Relaxed structures from a DFT study of these cases:
- a 2-atom Pt cluster on bare β-Si3N4(0001)
- a single Pt adatom on bare β-Si3N4(0001)
- a 3-atom Pt cluster on bare β-Si3N4(0001)
- a 4-atom Pt cluster on bare β-Si3N4(0001)
- a 5-atom Pt cluster on bare β-Si3N4(0001)
- a 6-atom Pt cluster on bare β-Si3N4(0001)

They can include metastable forms and reference structures, such as a clean host or a free molecule. Learned potentials proposed many of the starting structures, and made any amorphous part.

A slab (H18N60Pt3Si45, net moment 2 μB), relaxed in r2SCAN+rVV10 with the first 60 atoms held:
126
Lattice="13.1581 0 0 -6.5791 11.3953 0 0 0 25.8" pbc="T T F"
H 10.907 0.976 2
H 6.859 1.36 2
H 1.971 1.461 2
H 4.328 4.775 2
H 0.28 5.159 2
H 8.55 5.26 2
H -2.251 8.573 2
H 6.859 8.957 2
H 1.971 9.058 2
H 4.547 1.866 2.36
H -0.658 2.726 2.36
H 9.269 3.005 2.36
H -2.032 5.664 2.36
H 5.922 6.525 2.36
H 2.69 6.803 2.36
H 4.547 9.463 2.36
H -0.657 10.323 2.36
H -3.889 10.601 2.36
N 8.772 0 3.197
Si 10.487 0.212 3.197
Si 7.731 1.379 3.197
Si 1.52 2.207 3.197
N -0.204 2.392 3.197
N 4.609 2.426 3.197
N 8.752 2.779 3.197
N 2.193 3.798 3.197
Si 3.908 4.011 3.197
Si 1.152 5.177 3.197
Si 8.099 6.006 3.197
N -1.97 6.225 3.197
N 6.376 6.19 3.197
N 2.173 6.577 3.197
N -4.386 7.597 3.197
Si -2.672 7.809 3.197
Si 7.731 8.975 3.197
Si 1.52 9.804 3.197
N -0.204 9.989 3.197
N 4.609 10.023 3.197
N -4.406 10.375 3.197
N 4.386 0 4.649
N 10.985 1.02 4.649
N 1.97 1.372 4.649
N 6.782 1.406 4.649
Si 5.059 1.591 4.649
Si -1.152 2.42 4.649
Si 9.251 3.586 4.649
N -2.193 3.798 4.649
N 4.406 4.818 4.649
N 0.203 5.205 4.649
N 8.549 5.171 4.649
Si -1.52 5.39 4.649
Si 5.427 6.218 4.649
Si 2.672 7.384 4.649
N 4.386 7.597 4.649
N -2.173 8.617 4.649
N 1.97 8.969 4.649
N 6.782 9.003 4.649
Si 5.059 9.188 4.649
Si -1.152 10.017 4.649
Si -3.908 11.183 4.649
Si 10.499 0.181 6.07
Si 7.75 1.394 6.065
Si 1.494 2.199 6.076
N -0.233 2.348 6.117
N 4.662 2.416 6.116
N 8.756 2.798 6.114
N 2.202 3.786 6.105
Si 3.93 3.984 6.073
Si 1.188 5.192 6.058
Si 8.063 6.016 6.099
N -1.916 6.217 6.118
N 6.343 6.164 6.107
N 2.153 6.621 6.112
N -4.379 7.605 6.102
Si -2.66 7.794 6.099
Si 7.747 8.998 6.068
Si 1.483 9.798 6.074
N -0.236 9.958 6.119
N 4.645 10.015 6.112
N -4.417 10.418 6.109
N 2.191 11.389 6.122
N 6.831 1.35 7.548
N 4.31 4.838 7.535
N 0.262 5.081 7.526
N 8.592 5.231 7.531
N 6.796 8.928 7.52
N 4.389 0.004 7.598
N 10.885 1.037 7.553
N 2.026 1.43 7.553
Si 5.08 1.583 7.638
Si -1.161 2.39 7.64
Si 9.248 3.656 7.581
N 10.97 3.785 7.613
Si -1.456 5.339 7.57
Si 5.43 6.21 7.646
Si 2.673 7.407 7.635
N 4.378 7.592 7.585
N -2.242 8.62 7.586
N 2.018 9.039 7.55
Si 5.078 9.161 7.626
Si -1.178 10.002 7.646
Si -3.91 11.185 7.641
Si 7.936 1.459 8.809
Si 1.347 2.357 8.796
Si 3.907 3.791 8.798
Si 1.393 5.251 8.783
Si 7.95 8.991 8.758
Si 1.34 9.962 8.795
Si 3.885 11.36 8.793
N -1.74 6.296 8.94
Si -2.723 7.637 8.916
N -0.236 2.372 9.045
N 4.677 2.408 9.046
Si 7.946 5.907 9.04
N 6.328 6.123 9.028
N 2.161 6.628 9.037
N -0.237 10.02 9.049
N 4.628 9.972 9.038
N -4.401 10.359 9.015
N 8.71 2.875 9.051
N 8.734 7.537 9.162
N 8.783 0.023 9.265
N 2.216 3.793 9.257
Pt 8.836 4.38 10.503
Pt -2.36 6.049 10.833
Pt 8.956 5.991 12.404

A slab (H18N60Pt3Si45), relaxed in PBEsol with the first 60 atoms held:
126
Lattice="13.1581 0 0 -6.5791 11.3953 0 0 0 25.8" pbc="T T F"
H 10.907 0.976 2
H 6.859 1.36 2
H 1.971 1.461 2
H 4.328 4.775 2
H 0.28 5.159 2
H 8.55 5.26 2
H -2.251 8.573 2
H 6.859 8.957 2
H 1.971 9.058 2
H 4.547 1.866 2.36
H -0.658 2.726 2.36
H 9.269 3.005 2.36
H -2.032 5.664 2.36
H 5.922 6.525 2.36
H 2.69 6.803 2.36
H 4.547 9.463 2.36
H -0.657 10.323 2.36
H -3.889 10.601 2.36
N 8.772 0 3.197
Si 10.487 0.212 3.197
Si 7.731 1.379 3.197
Si 1.52 2.207 3.197
N -0.204 2.392 3.197
N 4.609 2.426 3.197
N 8.752 2.779 3.197
N 2.193 3.798 3.197
Si 3.908 4.011 3.197
Si 1.152 5.177 3.197
Si 8.099 6.006 3.197
N -1.97 6.225 3.197
N 6.376 6.19 3.197
N 2.173 6.577 3.197
N -4.386 7.597 3.197
Si -2.672 7.809 3.197
Si 7.731 8.975 3.197
Si 1.52 9.804 3.197
N -0.204 9.989 3.197
N 4.609 10.023 3.197
N -4.406 10.375 3.197
N 4.386 0 4.649
N 10.985 1.02 4.649
N 1.97 1.372 4.649
N 6.782 1.406 4.649
Si 5.059 1.591 4.649
Si -1.152 2.42 4.649
Si 9.251 3.586 4.649
N -2.193 3.798 4.649
N 4.406 4.818 4.649
N 0.203 5.205 4.649
N 8.549 5.171 4.649
Si -1.52 5.39 4.649
Si 5.427 6.218 4.649
Si 2.672 7.384 4.649
N 4.386 7.597 4.649
N -2.173 8.617 4.649
N 1.97 8.969 4.649
N 6.782 9.003 4.649
Si 5.059 9.188 4.649
Si -1.152 10.017 4.649
Si -3.908 11.183 4.649
N 8.773 0.006 6.142
Si 10.501 0.195 6.1
Si 7.741 1.405 6.084
Si 1.512 2.206 6.105
N -0.216 2.399 6.104
N 4.67 2.413 6.129
N 8.729 2.826 6.121
N 2.204 3.8 6.129
Si 3.931 3.98 6.085
Si 1.158 5.186 6.08
Si 8.06 6.005 6.082
N 6.334 6.144 6.129
N -1.917 6.24 6.111
N 2.14 6.614 6.113
N 8.772 7.59 6.135
Si -2.66 7.804 6.086
Si 7.747 8.998 6.092
Si 1.505 9.8 6.085
N -0.221 9.947 6.118
N 4.617 10.004 6.115
N -4.398 10.4 6.119
N 10.994 1.012 7.542
Si -1.214 2.479 7.537
N 10.919 3.844 7.544
N 0.204 5.072 7.549
N 6.788 8.945 7.52
N 4.408 0.002 7.61
N 6.843 1.34 7.58
N 1.997 1.417 7.553
Si 9.218 3.624 7.642
N 4.311 4.8 7.578
N 8.554 5.239 7.573
Si -1.522 5.415 7.636
Si 2.646 7.36 7.648
N 4.366 7.555 7.606
N -2.271 8.668 7.565
N 2.083 9.027 7.553
Si 5.062 9.12 7.564
Si -3.889 11.203 7.623
Si 5.1 1.586 7.666
Si 5.397 6.169 7.66
Si -1.134 10.015 7.654
Si 8.03 1.43 8.806
Si 3.818 3.716 8.811
Si 1.377 5.15 8.789
Si 7.887 6.198 8.814
Si -2.786 7.602 8.79
Si 1.43 10.004 8.785
N -0.292 2.599 9.019
N -1.994 6.218 9.042
N 2.16 6.54 9.04
Si 7.681 9.081 9.011
N -0.162 10.028 9.037
N 4.637 9.967 9.049
Si 10.69 0.231 9.07
Si 1.392 2.057 9.069
N 4.659 2.373 9.088
N 8.84 2.803 9.076
N 6.298 6.192 9.093
N -4.423 10.409 9.06
N 8.902 0.006 9.295
N 2.158 3.697 9.306
N 8.717 7.637 9.297
Pt 0.735 0.146 10.093
Pt 11.86 1.654 10.417
Pt 5.881 9.341 10.406

A slab (H18N60Pt3Si45), relaxed in rev-vdW-DF2 with the first 60 atoms held:
126
Lattice="13.1581 0 0 -6.5791 11.3953 0 0 0 25.8" pbc="T T F"
H 10.907 0.976 2
H 6.859 1.36 2
H 1.971 1.461 2
H 4.328 4.775 2
H 0.28 5.159 2
H 8.55 5.26 2
H -2.251 8.573 2
H 6.859 8.957 2
H 1.971 9.058 2
H 4.547 1.866 2.36
H -0.658 2.726 2.36
H 9.269 3.005 2.36
H -2.032 5.664 2.36
H 5.922 6.525 2.36
H 2.69 6.803 2.36
H 4.547 9.463 2.36
H -0.657 10.323 2.36
H -3.889 10.601 2.36
N 8.772 0 3.197
Si 10.487 0.212 3.197
Si 7.731 1.379 3.197
Si 1.52 2.207 3.197
N -0.204 2.392 3.197
N 4.609 2.426 3.197
N 8.752 2.779 3.197
N 2.193 3.798 3.197
Si 3.908 4.011 3.197
Si 1.152 5.177 3.197
Si 8.099 6.006 3.197
N -1.97 6.225 3.197
N 6.376 6.19 3.197
N 2.173 6.577 3.197
N -4.386 7.597 3.197
Si -2.672 7.809 3.197
Si 7.731 8.975 3.197
Si 1.52 9.804 3.197
N -0.204 9.989 3.197
N 4.609 10.023 3.197
N -4.406 10.375 3.197
N 4.386 0 4.649
N 10.985 1.02 4.649
N 1.97 1.372 4.649
N 6.782 1.406 4.649
Si 5.059 1.591 4.649
Si -1.152 2.42 4.649
Si 9.251 3.586 4.649
N -2.193 3.798 4.649
N 4.406 4.818 4.649
N 0.203 5.205 4.649
N 8.549 5.171 4.649
Si -1.52 5.39 4.649
Si 5.427 6.218 4.649
Si 2.672 7.384 4.649
N 4.386 7.597 4.649
N -2.173 8.617 4.649
N 1.97 8.969 4.649
N 6.782 9.003 4.649
Si 5.059 9.188 4.649
Si -1.152 10.017 4.649
Si -3.908 11.183 4.649
N 8.774 0.007 6.142
Si 10.504 0.195 6.107
Si 7.741 1.407 6.09
Si 1.511 2.203 6.111
N -0.219 2.397 6.109
N 4.669 2.411 6.134
N 8.732 2.827 6.126
N 2.204 3.799 6.13
Si 3.932 3.979 6.091
Si 1.159 5.187 6.086
Si 8.059 6.004 6.088
N 6.332 6.146 6.134
N -1.917 6.237 6.119
N 2.143 6.616 6.121
N 8.771 7.59 6.136
Si -2.659 7.803 6.092
Si 7.745 9 6.099
Si 1.505 9.801 6.09
N -0.224 9.948 6.125
N 4.621 10.004 6.12
N -4.399 10.403 6.125
Si -1.213 2.475 7.548
N 6.792 8.946 7.536
N 4.405 0.001 7.618
N 10.995 1.008 7.559
N 6.845 1.34 7.59
N 1.987 1.416 7.569
N 10.921 3.842 7.551
N 4.31 4.798 7.588
N 0.213 5.078 7.562
N 8.556 5.243 7.583
Si -1.514 5.413 7.647
N 4.368 7.558 7.615
N -2.272 8.659 7.579
N 2.075 9.033 7.566
Si 5.066 9.124 7.576
Si -3.893 11.204 7.634
Si 5.103 1.584 7.676
Si 9.217 3.628 7.651
Si 5.395 6.166 7.669
Si 2.645 7.369 7.659
Si -1.14 10.009 7.665
Si 8.009 1.44 8.841
Si 3.834 3.729 8.846
Si 1.367 5.163 8.825
Si 7.891 6.176 8.848
Si -2.771 7.605 8.826
Si 1.426 9.99 8.821
N -0.293 2.604 9.034
Si 7.683 9.077 9.032
Si 10.684 0.23 9.092
Si 1.393 2.063 9.09
N 4.659 2.369 9.102
N 8.837 2.809 9.09
N -1.988 6.211 9.059
N 6.296 6.186 9.106
N 2.163 6.552 9.058
N -0.17 10.025 9.055
N 4.638 9.966 9.069
N -4.42 10.405 9.076
N 8.89 0.011 9.312
N 2.165 3.707 9.32
N 8.721 7.627 9.31
Pt 0.752 0.157 10.151
Pt 5.88 9.31 10.447
Pt 11.833 1.67 10.455

A slab (H18N60Pt3Si45, net moment 2 μB), relaxed in PBEsol with the first 60 atoms held:
126
Lattice="13.1581 0 0 -6.5791 11.3953 0 0 0 25.8" pbc="T T F"
H 10.907 0.976 2
H 6.859 1.36 2
H 1.971 1.461 2
H 4.328 4.775 2
H 0.28 5.159 2
H 8.55 5.26 2
H -2.251 8.573 2
H 6.859 8.957 2
H 1.971 9.058 2
H 4.547 1.866 2.36
H -0.658 2.726 2.36
H 9.269 3.005 2.36
H -2.032 5.664 2.36
H 5.922 6.525 2.36
H 2.69 6.803 2.36
H 4.547 9.463 2.36
H -0.657 10.323 2.36
H -3.889 10.601 2.36
N 8.772 0 3.197
Si 10.487 0.212 3.197
Si 7.731 1.379 3.197
Si 1.52 2.207 3.197
N -0.204 2.392 3.197
N 4.609 2.426 3.197
N 8.752 2.779 3.197
N 2.193 3.798 3.197
Si 3.908 4.011 3.197
Si 1.152 5.177 3.197
Si 8.099 6.006 3.197
N -1.97 6.225 3.197
N 6.376 6.19 3.197
N 2.173 6.577 3.197
N -4.386 7.597 3.197
Si -2.672 7.809 3.197
Si 7.731 8.975 3.197
Si 1.52 9.804 3.197
N -0.204 9.989 3.197
N 4.609 10.023 3.197
N -4.406 10.375 3.197
N 4.386 0 4.649
N 10.985 1.02 4.649
N 1.97 1.372 4.649
N 6.782 1.406 4.649
Si 5.059 1.591 4.649
Si -1.152 2.42 4.649
Si 9.251 3.586 4.649
N -2.193 3.798 4.649
N 4.406 4.818 4.649
N 0.203 5.205 4.649
N 8.549 5.171 4.649
Si -1.52 5.39 4.649
Si 5.427 6.218 4.649
Si 2.672 7.384 4.649
N 4.386 7.597 4.649
N -2.173 8.617 4.649
N 1.97 8.969 4.649
N 6.782 9.003 4.649
Si 5.059 9.188 4.649
Si -1.152 10.017 4.649
Si -3.908 11.183 4.649
Si 10.508 0.194 6.085
Si 7.749 1.395 6.077
Si 1.482 2.195 6.087
N -0.234 2.361 6.122
N 4.655 2.426 6.115
N 8.751 2.804 6.111
N 2.187 3.784 6.144
Si 3.913 3.99 6.077
Si 1.156 5.198 6.088
Si 8.08 6.01 6.075
N -1.929 6.214 6.118
N 6.351 6.162 6.116
N 2.167 6.606 6.117
N -4.386 7.608 6.133
Si -2.643 7.784 6.111
Si 7.746 9 6.077
Si 1.512 9.796 6.114
N -0.214 9.983 6.091
N 4.656 10.015 6.121
N -4.423 10.425 6.133
N 2.203 11.393 6.144
N 4.309 4.837 7.545
N 8.604 5.208 7.523
Si -1.213 10.037 7.523
N 4.378 0.042 7.582
N 10.925 1.046 7.551
N 6.814 1.333 7.556
N 1.982 1.405 7.588
Si 5.09 1.622 7.643
Si -1.169 2.438 7.649
Si 9.26 3.596 7.633
N -2.189 3.821 7.609
N 0.222 5.125 7.558
Si 5.421 6.192 7.643
Si 2.691 7.386 7.64
N 4.409 7.59 7.598
N -2.221 8.64 7.553
N 2.034 9.006 7.577
N 6.817 8.992 7.568
Si 5.064 9.183 7.648
Si -3.892 11.205 7.633
Si -1.526 5.43 7.678
Si 10.475 0.009 8.818
Si 7.99 1.453 8.787
Si 1.31 2.387 8.814
Si 3.849 3.794 8.806
Si 1.347 5.282 8.819
Si 7.912 6.093 8.785
Si 7.973 8.933 8.794
N -0.119 10.156 8.829
Si 1.53 9.819 9.022
N -0.273 2.388 9.085
N 4.614 2.399 9.063
N 8.766 2.837 9.057
N 6.323 6.122 9.061
N -1.886 6.276 9.068
N 2.229 6.606 9.068
Si -2.578 7.762 9.067
N 4.614 9.982 9.067
N -4.263 10.293 9.089
N 8.763 7.503 9.237
N 8.822 0.028 9.3
N 2.176 3.812 9.302
Pt -0.241 9.18 10.496
Pt -2.842 9.566 10.47
Pt -1.559 8.499 12.352

A slab (H18N60Pt3Si45, net moment 2 μB), relaxed in rev-vdW-DF2 with the first 60 atoms held:
126
Lattice="13.1581 0 0 -6.5791 11.3953 0 0 0 25.8" pbc="T T F"
H 10.907 0.976 2
H 6.859 1.36 2
H 1.971 1.461 2
H 4.328 4.775 2
H 0.28 5.159 2
H 8.55 5.26 2
H -2.251 8.573 2
H 6.859 8.957 2
H 1.971 9.058 2
H 4.547 1.866 2.36
H -0.658 2.726 2.36
H 9.269 3.005 2.36
H -2.032 5.664 2.36
H 5.922 6.525 2.36
H 2.69 6.803 2.36
H 4.547 9.463 2.36
H -0.657 10.323 2.36
H -3.889 10.601 2.36
N 8.772 0 3.197
Si 10.487 0.212 3.197
Si 7.731 1.379 3.197
Si 1.52 2.207 3.197
N -0.204 2.392 3.197
N 4.609 2.426 3.197
N 8.752 2.779 3.197
N 2.193 3.798 3.197
Si 3.908 4.011 3.197
Si 1.152 5.177 3.197
Si 8.099 6.006 3.197
N -1.97 6.225 3.197
N 6.376 6.19 3.197
N 2.173 6.577 3.197
N -4.386 7.597 3.197
Si -2.672 7.809 3.197
Si 7.731 8.975 3.197
Si 1.52 9.804 3.197
N -0.204 9.989 3.197
N 4.609 10.023 3.197
N -4.406 10.375 3.197
N 4.386 0 4.649
N 10.985 1.02 4.649
N 1.97 1.372 4.649
N 6.782 1.406 4.649
Si 5.059 1.591 4.649
Si -1.152 2.42 4.649
Si 9.251 3.586 4.649
N -2.193 3.798 4.649
N 4.406 4.818 4.649
N 0.203 5.205 4.649
N 8.549 5.171 4.649
Si -1.52 5.39 4.649
Si 5.427 6.218 4.649
Si 2.672 7.384 4.649
N 4.386 7.597 4.649
N -2.173 8.617 4.649
N 1.97 8.969 4.649
N 6.782 9.003 4.649
Si 5.059 9.188 4.649
Si -1.152 10.017 4.649
Si -3.908 11.183 4.649
Si 10.508 0.194 6.09
Si 7.748 1.398 6.084
Si 1.482 2.194 6.094
N -0.235 2.362 6.127
N 4.656 2.422 6.123
N 8.75 2.808 6.118
N 2.186 3.784 6.145
Si 3.915 3.988 6.083
Si 1.155 5.199 6.095
Si 8.078 6.01 6.081
N -1.927 6.214 6.124
N 6.348 6.16 6.122
N 2.166 6.609 6.123
N -4.385 7.608 6.134
Si -2.641 7.785 6.117
Si 7.746 9.001 6.082
Si 1.511 9.795 6.118
N -0.217 9.981 6.098
N 4.654 10.014 6.126
N -4.421 10.426 6.138
N 2.202 11.393 6.144
N 8.595 5.213 7.537
Si -1.209 10.031 7.538
N 4.379 0.037 7.598
N 10.928 1.042 7.561
N 6.82 1.338 7.57
N 1.978 1.406 7.6
Si 9.256 3.604 7.644
N -2.19 3.821 7.614
N 4.309 4.828 7.558
N 0.225 5.131 7.572
N 4.406 7.589 7.606
N -2.222 8.636 7.569
N 2.032 9.01 7.588
N 6.817 8.992 7.574
Si -3.895 11.206 7.646
Si 5.094 1.619 7.656
Si -1.171 2.435 7.656
Si -1.523 5.43 7.689
Si 5.415 6.186 7.653
Si 2.686 7.389 7.65
Si 5.066 9.183 7.656
Si 10.493 0.02 8.849
Si 7.98 1.465 8.822
Si 3.86 3.8 8.841
Si 7.906 6.081 8.819
Si 7.946 8.945 8.827
Si 1.313 2.369 8.85
Si 1.335 5.283 8.853
N -0.117 10.149 8.851
Si 1.536 9.823 9.04
N -0.276 2.391 9.099
N 4.615 2.394 9.081
N 8.768 2.847 9.076
N 6.314 6.119 9.079
N -1.897 6.27 9.083
N 2.233 6.602 9.082
Si -2.592 7.758 9.086
N 4.62 9.982 9.081
N -4.275 10.297 9.105
N 8.747 7.508 9.248
N 8.829 0.037 9.309
N 2.176 3.808 9.316
Pt -0.214 9.194 10.549
Pt -2.841 9.549 10.531
Pt -1.529 8.466 12.415

A slab (H18N60Pt4Si45), relaxed in r2SCAN+rVV10 with the first 60 atoms held:
127
Lattice="13.1581 0 0 -6.5791 11.3953 0 0 0 25.8" pbc="T T F"
H 10.907 0.976 2
H 6.859 1.36 2
H 1.971 1.461 2
H 4.328 4.775 2
H 0.28 5.159 2
H 8.55 5.26 2
H -2.251 8.573 2
H 6.859 8.957 2
H 1.971 9.058 2
H 4.547 1.866 2.36
H -0.658 2.726 2.36
H 9.269 3.005 2.36
H -2.032 5.664 2.36
H 5.922 6.525 2.36
H 2.69 6.803 2.36
H 4.547 9.463 2.36
H -0.657 10.323 2.36
H -3.889 10.601 2.36
N 8.772 0 3.197
Si 10.487 0.212 3.197
Si 7.731 1.379 3.197
Si 1.52 2.207 3.197
N -0.204 2.392 3.197
N 4.609 2.426 3.197
N 8.752 2.779 3.197
N 2.193 3.798 3.197
Si 3.908 4.011 3.197
Si 1.152 5.177 3.197
Si 8.099 6.006 3.197
N -1.97 6.225 3.197
N 6.376 6.19 3.197
N 2.173 6.577 3.197
N -4.386 7.597 3.197
Si -2.672 7.809 3.197
Si 7.731 8.975 3.197
Si 1.52 9.804 3.197
N -0.204 9.989 3.197
N 4.609 10.023 3.197
N -4.406 10.375 3.197
N 4.386 0 4.649
N 10.985 1.02 4.649
N 1.97 1.372 4.649
N 6.782 1.406 4.649
Si 5.059 1.591 4.649
Si -1.152 2.42 4.649
Si 9.251 3.586 4.649
N -2.193 3.798 4.649
N 4.406 4.818 4.649
N 0.203 5.205 4.649
N 8.549 5.171 4.649
Si -1.52 5.39 4.649
Si 5.427 6.218 4.649
Si 2.672 7.384 4.649
N 4.386 7.597 4.649
N -2.173 8.617 4.649
N 1.97 8.969 4.649
N 6.782 9.003 4.649
Si 5.059 9.188 4.649
Si -1.152 10.017 4.649
Si -3.908 11.183 4.649
Si 10.495 0.197 6.073
Si 7.747 1.396 6.094
Si 1.502 2.204 6.076
N -0.219 2.345 6.107
N 4.619 2.406 6.107
N 8.768 2.792 6.098
N 2.187 3.804 6.126
Si 3.916 3.984 6.087
Si 1.171 5.213 6.075
Si 8.075 6.005 6.093
N -1.917 6.218 6.116
N 6.355 6.194 6.102
N 2.158 6.631 6.121
N -4.382 7.595 6.125
Si -2.655 7.781 6.076
Si 7.737 8.991 6.077
Si 1.478 9.802 6.078
N -0.247 9.947 6.123
N 4.656 10.03 6.106
N -4.435 10.414 6.111
N 2.19 11.385 6.122
N 10.885 1.066 7.538
N 6.808 1.381 7.535
N -2.143 3.814 7.545
N 4.367 4.83 7.517
N 8.54 5.18 7.534
Si 5.365 6.251 7.543
N 6.784 8.888 7.546
N 2.062 1.437 7.555
Si 5.078 1.537 7.569
Si -1.147 2.407 7.626
Si 9.316 3.613 7.552
N 0.266 5.161 7.565
Si -1.468 5.389 7.636
Si 2.651 7.441 7.643
N 4.361 7.634 7.579
N -2.272 8.594 7.569
N 1.987 9.055 7.57
Si 5.058 9.216 7.635
Si -3.924 11.175 7.641
N -2.206 11.369 7.6
Si -1.188 9.97 7.655
Si 10.351 0.032 8.777
Si 1.389 2.402 8.775
Si 1.425 5.253 8.801
Si -2.77 7.521 8.796
Si 7.949 8.959 8.777
Si 1.303 10.023 8.801
Si 7.678 1.575 9.037
N -0.195 2.419 9.012
N 4.69 2.44 8.994
N 8.913 2.782 8.992
Si 4.031 4.03 9.014
Si 7.982 5.841 9.042
N -1.965 6.156 9.049
N 6.291 6.186 9.005
N 4.566 10.049 9.008
N -4.405 10.328 9.012
N 2.241 6.612 9.056
N -0.275 9.97 9.059
N 8.694 0.08 9.267
N 2.267 3.811 9.26
N 8.718 7.487 9.261
Pt 6.161 2.814 10.3
Pt 8.349 4.083 10.466
Pt 5.226 5.38 10.495
Pt 6.64 4.395 12.358

A slab (H18N60Pt4Si45), relaxed in r2SCAN+rVV10 with the first 60 atoms held:
127
Lattice="13.1581 0 0 -6.5791 11.3953 0 0 0 25.8" pbc="T T F"
H 10.907 0.976 2
H 6.859 1.36 2
H 1.971 1.461 2
H 4.328 4.775 2
H 0.28 5.159 2
H 8.55 5.26 2
H -2.251 8.573 2
H 6.859 8.957 2
H 1.971 9.058 2
H 4.547 1.866 2.36
H -0.658 2.726 2.36
H 9.269 3.005 2.36
H -2.032 5.664 2.36
H 5.922 6.525 2.36
H 2.69 6.803 2.36
H 4.547 9.463 2.36
H -0.657 10.323 2.36
H -3.889 10.601 2.36
N 8.772 0 3.197
Si 10.487 0.212 3.197
Si 7.731 1.379 3.197
Si 1.52 2.207 3.197
N -0.204 2.392 3.197
N 4.609 2.426 3.197
N 8.752 2.779 3.197
N 2.193 3.798 3.197
Si 3.908 4.011 3.197
Si 1.152 5.177 3.197
Si 8.099 6.006 3.197
N -1.97 6.225 3.197
N 6.376 6.19 3.197
N 2.173 6.577 3.197
N -4.386 7.597 3.197
Si -2.672 7.809 3.197
Si 7.731 8.975 3.197
Si 1.52 9.804 3.197
N -0.204 9.989 3.197
N 4.609 10.023 3.197
N -4.406 10.375 3.197
N 4.386 0 4.649
N 10.985 1.02 4.649
N 1.97 1.372 4.649
N 6.782 1.406 4.649
Si 5.059 1.591 4.649
Si -1.152 2.42 4.649
Si 9.251 3.586 4.649
N -2.193 3.798 4.649
N 4.406 4.818 4.649
N 0.203 5.205 4.649
N 8.549 5.171 4.649
Si -1.52 5.39 4.649
Si 5.427 6.218 4.649
Si 2.672 7.384 4.649
N 4.386 7.597 4.649
N -2.173 8.617 4.649
N 1.97 8.969 4.649
N 6.782 9.003 4.649
Si 5.059 9.188 4.649
Si -1.152 10.017 4.649
Si -3.908 11.183 4.649
Si 10.509 0.175 6.074
Si 7.771 1.395 6.062
Si 1.475 2.215 6.07
N -0.246 2.347 6.125
N 4.625 2.444 6.096
N 8.742 2.816 6.101
N 2.182 3.799 6.12
Si 3.899 4.009 6.074
Si 1.16 5.207 6.088
Si 8.083 5.993 6.085
N 6.353 6.147 6.117
N -1.958 6.199 6.115
N 2.18 6.601 6.117
N -4.382 7.6 6.14
Si -2.652 7.781 6.1
Si 7.736 8.993 6.079
Si 1.509 9.81 6.099
N -0.224 9.99 6.109
N 4.666 10.002 6.12
N -4.443 10.419 6.109
N 2.211 11.385 6.094
N 4.318 0.041 7.492
N 6.798 1.316 7.452
Si 5.106 1.596 7.548
N 0.208 5.137 7.516
N 8.652 5.222 7.549
Si -1.243 10.068 7.512
N 10.886 0.999 7.555
N 1.992 1.455 7.561
Si -1.204 2.364 7.649
N 10.929 3.748 7.618
N 4.325 4.818 7.575
Si -1.524 5.301 7.561
Si 5.434 6.208 7.65
Si 2.671 7.417 7.619
N 4.391 7.589 7.608
N -2.149 8.594 7.555
N 6.838 8.935 7.575
N 1.946 9.011 7.557
Si -3.962 11.224 7.614
Si 9.197 3.531 7.669
Si 5.09 9.179 7.66
Si 1.299 2.385 8.798
Si 3.828 3.79 8.821
Si 7.997 6.181 8.782
Si -5.134 9.021 8.795
Si 3.768 11.335 8.781
Si 7.71 1.378 8.967
N 8.649 2.721 9.014
Si 1.104 5.27 9
N -1.928 6.159 9.034
N 6.409 6.211 9.02
N 2.129 6.609 9.04
N 4.617 9.994 9.04
N -4.335 10.401 9.038
N -0.278 2.379 9.063
N 4.7 2.421 9.061
Si -2.469 7.802 9.086
Si 1.417 9.694 9.086
N -0.342 10.275 9.083
N 2.129 11.314 9.248
N 2.166 3.806 9.27
N -4.272 7.593 9.264
Pt 5.664 0.697 9.902
Pt 0.727 7.781 10.084
Pt -0.68 5.537 10.407
Pt -1.356 9.279 10.454
